Relaxed surfaces of HgCd2SeS2 (Imm2)

Miller indices refer to the conventional cell with roughly a = 4.2 Å, b = 12.6 Å, c = 5.9 Å. A slab's termination, or an adsorbate's site, needn't be the most stable one. Unless it was free, the lattice is the bulk crystal's, which may come from another functional.

A (010) slab (4 Cd, 2 Hg, 4 S and 2 Se atoms), relaxed in r2SCAN+rVV10 with the first 4 atoms held:
12
Lattice="4.2086 0 0 0 5.9419 0 0 0 24.8599" pbc="T T F"
Cd 0 0.122 11.326
S 2.104 1.54 11.363
Hg 2.104 2.947 13.497
Se 0 4.561 13.497
Se 2.104 1.686 6.969
Hg 0 0.414 7.744
Cd 2.104 3.012 9.249
S 0 4.457 9.362
S 2.104 1.496 15.613
Cd 0 0.069 15.747
Cd 2.104 3.449 17.168
S 0 4.567 17.802

A (100) slab (10 Cd, 5 Hg, 10 S and 5 Se atoms), relaxed in r2SCAN+rVV10:
30
Lattice="5.9419 0 0 0 12.6139 0 0 0 22.7972" pbc="T T F"
Se 4.586 6.307 6.855
S 4.471 2.194 7.096
S 4.471 10.42 7.096
Hg 5.418 0 7.57
Cd 5.791 4.181 7.71
Cd 5.791 8.432 7.71
Hg 3.226 6.307 9.084
Se 1.631 0 9.203
Cd 3.176 2.142 9.278
S 1.699 4.218 9.341
S 1.699 8.395 9.341
Cd 3.176 10.472 9.278
Hg 0.163 0 11.399
S 4.611 2.131 11.399
Cd 0.216 4.163 11.399
Se 4.606 6.307 11.399
Cd 0.216 8.45 11.399
S 4.611 10.483 11.399
Cd 3.176 2.142 13.52
S 1.699 4.218 13.456
S 1.699 8.395 13.456
Cd 3.176 10.472 13.52
Se 1.631 0 13.594
Hg 3.226 6.307 13.713
Cd 5.791 4.181 15.087
Cd 5.791 8.432 15.087
Hg 5.418 0 15.227
S 4.471 2.194 15.702
S 4.471 10.42 15.702
Se 4.586 6.307 15.942

A (132) slab (10 Cd, 5 Hg, 10 S and 5 Se atoms), relaxed in r2SCAN+rVV10 with the first 6 atoms held:
30
Lattice="7.2823 0 0 -0.0081 10.3032 0 0 0 22.9259" pbc="T T F"
S 2.378 0.833 11.434
Hg 4.86 6.888 11.394
Cd 2.316 3.37 11.463
Se 4.81 4.239 11.485
S 0 7.702 11.466
Cd 0.002 10.239 11.532
Se 0.077 7.503 7.022
S 4.795 4.273 7.08
S 2.52 0.841 7.159
Hg 0.42 9.953 7.681
Cd 2.68 3.214 7.799
Cd 5.057 6.633 7.771
Hg 5.968 3.465 9.143
Cd 1.148 6.83 9.342
Cd 3.546 10.296 9.3
Se 6.054 0.812 9.372
S 1.131 4.286 9.412
S 3.532 7.748 9.367
S 6.014 0.82 13.547
S 1.119 4.273 13.516
Se 3.562 7.76 13.548
Cd 1.1 6.816 13.618
Hg 3.493 0.145 13.674
Cd 6.039 3.352 13.705
Hg 2.743 3.296 15.146
Cd 5.181 6.58 15.18
Cd 0.22 10.006 15.188
S 4.931 4.208 15.805
S 0.052 7.618 15.761
Se 2.423 0.841 15.958

A (130) slab (20 Cd, 10 Hg, 20 S and 10 Se atoms), relaxed in r2SCAN+rVV10:
60
Lattice="5.9419 0 0 0 17.8472 0 0 0 29.3496" pbc="T T F"
Hg 0.076 5.99 8.443
Se 1.795 4.263 8.542
Cd 0.057 11.87 8.488
Cd 0.081 0.016 8.557
Se 4.342 13.675 8.556
S 4.313 1.608 8.695
S 4.365 7.615 8.726
S 1.698 10.203 8.692
S 1.72 16.204 8.738
Hg 0 3.018 10.141
Hg 3.009 11.936 10.106
Cd 3.068 5.962 10.212
Cd 0.106 8.886 10.211
Cd 0.117 14.879 10.247
Cd 3.07 17.796 10.224
Se 1.539 1.493 11.72
S 4.525 4.494 11.703
S 1.526 7.362 11.676
Se 4.563 10.474 11.711
S 1.541 13.365 11.706
S 4.547 16.341 11.695
Hg 2.936 8.914 13.119
Cd 3.089 14.81 13.098
Cd 3.104 3.022 13.201
Cd 0.102 5.888 13.173
Cd 0.146 11.956 13.283
Hg 5.919 17.836 13.254
S 1.538 4.412 14.643
S 4.509 1.535 14.706
Se 4.566 7.477 14.664
S 1.552 10.4 14.695
S 4.523 13.394 14.654
Se 1.595 16.316 14.686
Cd 0.133 2.925 16.149
Hg 2.948 5.957 16.096
Cd 3.117 11.838 16.067
Cd 3.073 0.058 16.177
Hg 5.907 14.88 16.231
Cd 0.118 8.983 16.251
S 1.554 1.453 17.646
Se 4.51 4.453 17.63
S 4.512 10.428 17.644
Se 1.592 13.32 17.638
S 1.576 7.453 17.655
S 4.497 16.432 17.674
Cd 0.099 5.998 19.126
Cd 3.088 8.915 19.103
Cd 3.077 14.907 19.139
Cd 0.097 17.832 19.138
Hg 2.971 2.929 19.208
Hg 0.038 11.858 19.244
S 4.691 7.589 20.612
S 1.394 16.178 20.624
S 1.342 4.338 20.655
S 4.669 13.591 20.658
Se 4.766 1.683 20.808
Cd 3.052 5.93 20.792
Se 1.371 10.118 20.793
Cd 3.028 11.924 20.862
Hg 3.047 17.803 20.906
